Relaxed structures: Pnnm RuSb2(010) on P-4m2 AlInP2(100) [zincblende (110)]

5 cells of RuSb2(010) on 4 of AlInP2(100), with [100] along [001]; the film is strained by −0.1% and −4.6% in the plane and +1.9% along its normal. The learned potential PET-MAD placed the film on the substrate, for up to three pairs of terminations. DFT then relaxed up to 6 Å on each side of the interface, with the rest of the substrate held and the rest of the film rigid, and the same atoms of each slab alone.

The interface (20 Al, 20 In, 40 P, 35 Ru and 70 Sb atoms), relaxed in r2SCAN+rVV10:
185
Lattice="0 5.688 0 -15.9985 0 0 0 0 56" pbc="T T F"
P -14.004 3.938 6.876
P -10.004 3.938 6.876
P -6.004 3.938 6.876
P -2.005 3.938 6.876
In -12.005 5.266 7.458
In -8.005 5.266 7.458
In -4.005 5.266 7.458
In -0.006 5.266 7.458
P -11.999 1.528 9.014
P -8 1.528 9.014
P -4 1.528 9.014
P 0 1.528 9.014
Al -13.998 2.82 8.964
Al -9.998 2.82 8.964
Al -5.999 2.82 8.964
Al -1.999 2.82 8.964
P -13.997 4.105 11.007
P -9.998 4.105 11.007
P -5.998 4.105 11.007
P -1.998 4.105 11.007
In -15.996 5.67 11.054
In -11.996 5.67 11.054
In -7.997 5.67 11.054
In -3.997 5.67 11.054
P -11.999 1.55 13.022
P -7.999 1.55 13.022
P -4 1.55 13.022
P 0 1.55 13.022
Al -13.999 2.844 13.022
Al -9.999 2.844 13.022
Al -5.999 2.844 13.022
Al -2 2.844 13.022
In -11.999 0 15.022
In -7.999 0 15.022
In -4 0 15.022
In 0 0 15.022
P -13.999 4.138 15.022
P -9.999 4.138 15.022
P -5.999 4.138 15.022
P -2 4.138 15.022
P -11.999 1.55 17.022
P -7.999 1.55 17.022
P -4 1.55 17.022
P 0 1.55 17.022
Al -13.999 2.844 17.022
Al -9.999 2.844 17.022
Al -5.999 2.844 17.022
Al -2 2.844 17.022
In -11.999 0 19.021
In -7.999 0 19.021
In -4 0 19.021
In 0 0 19.021
P -13.999 4.138 19.021
P -9.999 4.138 19.021
P -5.999 4.138 19.021
P -2 4.138 19.021
P -12.006 1.54 21.048
P -7.992 1.54 21.047
Al -14.016 2.819 20.981
Al -9.999 2.815 20.953
Al -5.983 2.819 20.98
Al -2 2.832 21.023
P -3.988 1.505 21.101
P -0.013 1.504 21.102
P -9.999 4.208 22.832
P -13.968 4.177 22.906
P -6.031 4.178 22.902
P -2.001 4.121 23.033
In -11.983 0.057 23.123
In -8.016 0.058 23.122
In -15.979 0.003 23.21
In -4.021 0.004 23.208
Al -9.998 2.837 24.696
Al -13.858 2.818 24.797
Al -6.141 2.819 24.791
Al -2.005 2.787 24.993
P -11.9 1.553 25.216
P -8.095 1.553 25.215
P -15.844 1.554 25.303
P -4.159 1.554 25.299
Sb -13.329 4.61 26.742
Sb -9.994 4.603 26.703
Sb -6.657 4.609 26.74
Sb -3.489 4.603 26.715
Sb -0.492 4.605 26.71
Ru -11.654 0.743 27.553
Ru -8.333 0.742 27.553
Ru -14.948 0.769 27.633
Ru -5.036 0.767 27.63
Ru -1.99 0.778 27.808
Sb -13.233 2.563 28.63
Sb -9.993 2.555 28.603
Sb -6.752 2.562 28.628
Sb -3.572 2.629 28.698
Sb -0.413 2.633 28.698
Sb -11.59 5.459 30.032
Sb -8.394 5.458 30.032
Sb -14.786 5.467 30.053
Sb -5.198 5.466 30.053
Sb -1.993 5.46 30.115
Ru -13.189 3.627 31.039
Ru -9.992 3.621 31.027
Ru -6.795 3.627 31.038
Ru -3.606 3.644 31.073
Ru -0.38 3.645 31.073
Sb -14.792 1.808 32.029
Sb -11.592 1.808 32.029
Sb -8.393 1.808 32.029
Sb -5.193 1.808 32.029
Sb -1.993 1.808 32.029
Sb -13.191 4.653 33.462
Sb -9.991 4.653 33.462
Sb -6.792 4.653 33.462
Sb -3.592 4.653 33.462
Sb -0.392 4.653 33.462
Ru -14.791 0.797 34.451
Ru -11.591 0.797 34.451
Ru -8.392 0.797 34.451
Ru -5.192 0.797 34.451
Ru -1.992 0.797 34.451
Sb -13.191 2.628 35.441
Sb -9.991 2.628 35.441
Sb -6.792 2.628 35.441
Sb -3.592 2.628 35.441
Sb -0.392 2.628 35.441
Sb -14.792 5.472 36.873
Sb -11.592 5.472 36.873
Sb -8.393 5.472 36.873
Sb -5.193 5.472 36.873
Sb -1.993 5.472 36.873
Ru -13.192 3.64 37.862
Ru -9.993 3.64 37.862
Ru -6.793 3.64 37.862
Ru -3.593 3.64 37.862
Ru -0.394 3.64 37.862
Sb -14.792 1.808 38.851
Sb -11.592 1.808 38.851
Sb -8.393 1.808 38.851
Sb -5.193 1.808 38.851
Sb -1.993 1.808 38.851
Sb -13.191 4.653 40.284
Sb -9.991 4.653 40.284
Sb -6.792 4.653 40.284
Sb -3.592 4.653 40.284
Sb -0.392 4.653 40.284
Ru -14.791 0.797 41.273
Ru -11.591 0.797 41.273
Ru -8.392 0.797 41.273
Ru -5.192 0.797 41.273
Ru -1.992 0.797 41.273
Sb -13.191 2.628 42.263
Sb -9.991 2.628 42.263
Sb -6.792 2.628 42.263
Sb -3.592 2.628 42.263
Sb -0.392 2.628 42.263
Sb -14.792 5.472 43.695
Sb -11.592 5.472 43.695
Sb -8.393 5.472 43.695
Sb -5.193 5.472 43.695
Sb -1.993 5.472 43.695
Ru -13.195 3.649 44.686
Ru -9.995 3.649 44.686
Ru -6.795 3.649 44.686
Ru -3.596 3.649 44.686
Ru -0.396 3.649 44.686
Sb -14.793 1.817 45.651
Sb -11.593 1.817 45.651
Sb -8.394 1.817 45.651
Sb -5.194 1.817 45.651
Sb -1.994 1.817 45.651
Sb -13.188 4.662 47.146
Sb -9.989 4.662 47.146
Sb -6.789 4.662 47.146
Sb -3.589 4.662 47.146
Sb -0.39 4.662 47.146
Ru -14.789 0.875 47.974
Ru -11.589 0.875 47.974
Ru -8.39 0.875 47.974
Ru -5.19 0.875 47.974
Ru -1.99 0.875 47.974
Sb -13.191 2.615 49.195
Sb -9.992 2.615 49.195
Sb -6.792 2.615 49.195
Sb -3.592 2.615 49.195
Sb -0.393 2.615 49.195

The strained slab of Pnnm RuSb2(010) alone (35 Ru and 70 Sb atoms), relaxed in r2SCAN+rVV10:
105
Lattice="0 5.688 0 -15.9985 0 0 0 0 35.84" pbc="T T F"
Sb -13.193 4.609 6.606
Sb -9.993 4.609 6.606
Sb -6.793 4.609 6.606
Sb -3.594 4.609 6.606
Sb -0.394 4.609 6.606
Ru -14.793 0.684 7.82
Ru -11.593 0.684 7.82
Ru -8.394 0.684 7.82
Ru -5.194 0.684 7.82
Ru -1.994 0.684 7.82
Sb -13.193 2.581 8.653
Sb -9.993 2.581 8.653
Sb -6.794 2.581 8.653
Sb -3.594 2.581 8.653
Sb -0.394 2.581 8.653
Sb -14.793 5.412 10.127
Sb -11.593 5.412 10.127
Sb -8.393 5.412 10.127
Sb -5.194 5.412 10.127
Sb -1.994 5.412 10.127
Ru -13.193 3.595 11.103
Ru -9.993 3.595 11.103
Ru -6.793 3.595 11.103
Ru -3.594 3.595 11.103
Ru -0.394 3.595 11.103
Sb -14.793 1.776 12.087
Sb -11.593 1.776 12.087
Sb -8.393 1.776 12.087
Sb -5.194 1.776 12.087
Sb -1.994 1.776 12.087
Sb -13.192 4.621 13.519
Sb -9.992 4.621 13.519
Sb -6.792 4.621 13.519
Sb -3.593 4.621 13.519
Sb -0.393 4.621 13.519
Ru -14.792 0.765 14.509
Ru -11.592 0.765 14.509
Ru -8.392 0.765 14.509
Ru -5.193 0.765 14.509
Ru -1.993 0.765 14.509
Sb -13.192 2.596 15.499
Sb -9.992 2.596 15.499
Sb -6.793 2.596 15.499
Sb -3.593 2.596 15.499
Sb -0.393 2.596 15.499
Sb -14.793 5.44 16.93
Sb -11.593 5.44 16.93
Sb -8.393 5.44 16.93
Sb -5.194 5.44 16.93
Sb -1.994 5.44 16.93
Ru -13.193 3.609 17.92
Ru -9.993 3.609 17.92
Ru -6.794 3.609 17.92
Ru -3.594 3.609 17.92
Ru -0.394 3.609 17.92
Sb -14.793 1.776 18.909
Sb -11.593 1.776 18.909
Sb -8.393 1.776 18.909
Sb -5.194 1.776 18.909
Sb -1.994 1.776 18.909
Sb -13.192 4.621 20.341
Sb -9.992 4.621 20.341
Sb -6.792 4.621 20.341
Sb -3.593 4.621 20.341
Sb -0.393 4.621 20.341
Ru -14.792 0.765 21.331
Ru -11.592 0.765 21.331
Ru -8.392 0.765 21.331
Ru -5.193 0.765 21.331
Ru -1.993 0.765 21.331
Sb -13.192 2.596 22.321
Sb -9.992 2.596 22.321
Sb -6.793 2.596 22.321
Sb -3.593 2.596 22.321
Sb -0.393 2.596 22.321
Sb -14.793 5.44 23.752
Sb -11.593 5.44 23.752
Sb -8.393 5.44 23.752
Sb -5.194 5.44 23.752
Sb -1.994 5.44 23.752
Ru -13.195 3.617 24.744
Ru -9.996 3.617 24.744
Ru -6.796 3.617 24.744
Ru -3.596 3.617 24.744
Ru -0.397 3.617 24.744
Sb -14.794 1.786 25.708
Sb -11.594 1.786 25.708
Sb -8.394 1.786 25.708
Sb -5.195 1.786 25.708
Sb -1.995 1.786 25.708
Sb -13.189 4.63 27.204
Sb -9.989 4.63 27.204
Sb -6.79 4.63 27.204
Sb -3.59 4.63 27.204
Sb -0.39 4.63 27.204
Ru -14.79 0.843 28.031
Ru -11.59 0.843 28.031
Ru -8.391 0.843 28.031
Ru -5.191 0.843 28.031
Ru -1.991 0.843 28.031
Sb -13.192 2.584 29.252
Sb -9.993 2.584 29.252
Sb -6.793 2.584 29.252
Sb -3.593 2.584 29.252
Sb -0.394 2.584 29.252

The interface (20 Al, 20 In, 40 P, 35 Ru and 70 Sb atoms), relaxed in r2SCAN+rVV10:
185
Lattice="0 5.688 0 -15.9985 0 0 0 0 56" pbc="T T F"
P -12.002 1.447 6.745
P -8.002 1.447 6.745
P -4.002 1.447 6.745
P -0.003 1.447 6.745
Al -14.001 2.474 7.42
Al -10.001 2.474 7.42
Al -6.002 2.474 7.42
Al -2.002 2.474 7.42
In -15.997 0.021 8.87
In -11.997 0.021 8.87
In -7.998 0.021 8.87
In -3.998 0.021 8.87
P -13.998 4.163 9.038
P -9.999 4.163 9.038
P -5.999 4.163 9.038
P -1.999 4.163 9.038
P -11.998 1.526 10.957
P -7.998 1.526 10.957
P -3.999 1.526 10.957
P 0.001 1.526 10.957
Al -13.997 2.829 11.015
Al -9.998 2.829 11.015
Al -5.998 2.829 11.015
Al -1.998 2.829 11.015
In -11.999 0 12.986
In -7.999 0 12.986
In -4 0 12.986
In 0 0 12.986
P -13.999 4.138 12.986
P -9.999 4.138 12.986
P -5.999 4.138 12.986
P -2 4.138 12.986
P -11.999 1.55 14.986
P -7.999 1.55 14.986
P -4 1.55 14.986
P 0 1.55 14.986
Al -13.999 2.844 14.986
Al -9.999 2.844 14.986
Al -5.999 2.844 14.986
Al -2 2.844 14.986
In -11.999 0 16.986
In -7.999 0 16.986
In -4 0 16.986
In 0 0 16.986
P -13.999 4.138 16.986
P -9.999 4.138 16.986
P -5.999 4.138 16.986
P -2 4.138 16.986
P -11.999 1.55 18.986
P -7.999 1.55 18.986
P -4 1.55 18.986
P 0 1.55 18.986
Al -13.999 2.844 18.986
Al -9.999 2.844 18.986
Al -5.999 2.844 18.986
Al -2 2.844 18.986
P -10.022 4.168 20.921
P -5.989 4.175 20.921
In -12.034 0.004 21.008
In -3.979 0.019 21.021
P -14.036 4.151 20.986
P -1.986 4.151 20.994
In -8.007 5.67 20.973
In -0.014 0.064 21.066
Al -9.989 2.799 22.828
Al -6.049 2.811 22.832
P -8.016 1.515 22.961
P -11.989 1.553 23.011
P -4.04 1.579 23.022
Al -13.978 2.856 22.977
Al -2.051 2.893 23.012
P -0.021 1.583 23.146
P -9.922 4.234 24.678
P -6.141 4.242 24.686
P -13.782 4.336 24.853
P -2.241 4.403 24.89
In -8.037 0.239 25.19
In -11.767 0.266 25.227
In -4.301 0.284 25.227
In -15.945 0.158 25.348
Sb -0.069 2.946 26.712
Sb -9.728 3.026 26.82
Sb -6.388 3.032 26.825
Sb -13.039 3.012 26.91
Sb -3.084 3.037 26.905
Ru -11.351 1.231 27.688
Ru -8.056 1.243 27.658
Ru -4.76 1.244 27.69
Ru -14.566 1.154 27.829
Ru -1.589 1.164 27.847
Sb -9.68 5.137 28.684
Sb -6.44 5.143 28.687
Sb -0.072 4.979 28.774
Sb -12.882 5.106 28.761
Sb -3.254 5.108 28.774
Sb -11.257 2.213 30.146
Sb -8.064 2.22 30.133
Sb -4.872 2.214 30.149
Sb -14.465 2.195 30.182
Sb -1.661 2.198 30.187
Ru -12.855 4.036 31.134
Ru -3.274 4.035 31.137
Ru -9.663 4.051 31.111
Ru -6.465 4.052 31.112
Ru -0.064 4.016 31.161
Sb -14.463 0.172 32.117
Sb -11.264 0.172 32.117
Sb -8.064 0.172 32.117
Sb -4.864 0.172 32.117
Sb -1.665 0.172 32.117
Sb -12.863 3.015 33.55
Sb -9.663 3.015 33.55
Sb -6.463 3.015 33.55
Sb -3.264 3.015 33.55
Sb -0.064 3.015 33.55
Ru -14.463 1.184 34.539
Ru -11.263 1.184 34.539
Ru -8.063 1.184 34.539
Ru -4.864 1.184 34.539
Ru -1.664 1.184 34.539
Sb -12.863 5.041 35.529
Sb -9.663 5.041 35.529
Sb -6.463 5.041 35.529
Sb -3.264 5.041 35.529
Sb -0.064 5.041 35.529
Sb -14.464 2.197 36.961
Sb -11.264 2.197 36.961
Sb -8.064 2.197 36.961
Sb -4.865 2.197 36.961
Sb -1.665 2.197 36.961
Ru -12.864 4.028 37.951
Ru -9.664 4.028 37.951
Ru -6.465 4.028 37.951
Ru -3.265 4.028 37.951
Ru -0.065 4.028 37.951
Sb -14.463 0.172 38.939
Sb -11.264 0.172 38.939
Sb -8.064 0.172 38.939
Sb -4.864 0.172 38.939
Sb -1.665 0.172 38.939
Sb -12.863 3.015 40.372
Sb -9.663 3.015 40.372
Sb -6.463 3.015 40.372
Sb -3.264 3.015 40.372
Sb -0.064 3.015 40.372
Ru -14.463 1.184 41.361
Ru -11.263 1.184 41.361
Ru -8.063 1.184 41.361
Ru -4.864 1.184 41.361
Ru -1.664 1.184 41.361
Sb -12.863 5.041 42.351
Sb -9.663 5.041 42.351
Sb -6.463 5.041 42.351
Sb -3.264 5.041 42.351
Sb -0.064 5.041 42.351
Sb -14.464 2.197 43.783
Sb -11.264 2.197 43.783
Sb -8.064 2.197 43.783
Sb -4.865 2.197 43.783
Sb -1.665 2.197 43.783
Ru -12.866 4.02 44.775
Ru -9.667 4.02 44.775
Ru -6.467 4.02 44.775
Ru -3.267 4.02 44.775
Ru -0.068 4.02 44.775
Sb -14.465 0.163 45.739
Sb -11.265 0.163 45.739
Sb -8.065 0.163 45.739
Sb -4.866 0.163 45.739
Sb -1.666 0.163 45.739
Sb -12.86 3.007 47.234
Sb -9.66 3.007 47.234
Sb -6.461 3.007 47.234
Sb -3.261 3.007 47.234
Sb -0.061 3.007 47.234
Ru -14.461 1.105 48.062
Ru -11.261 1.105 48.062
Ru -8.061 1.105 48.062
Ru -4.862 1.105 48.062
Ru -1.662 1.105 48.062
Sb -12.863 5.053 49.283
Sb -9.664 5.053 49.283
Sb -6.464 5.053 49.283
Sb -3.264 5.053 49.283
Sb -0.064 5.053 49.283
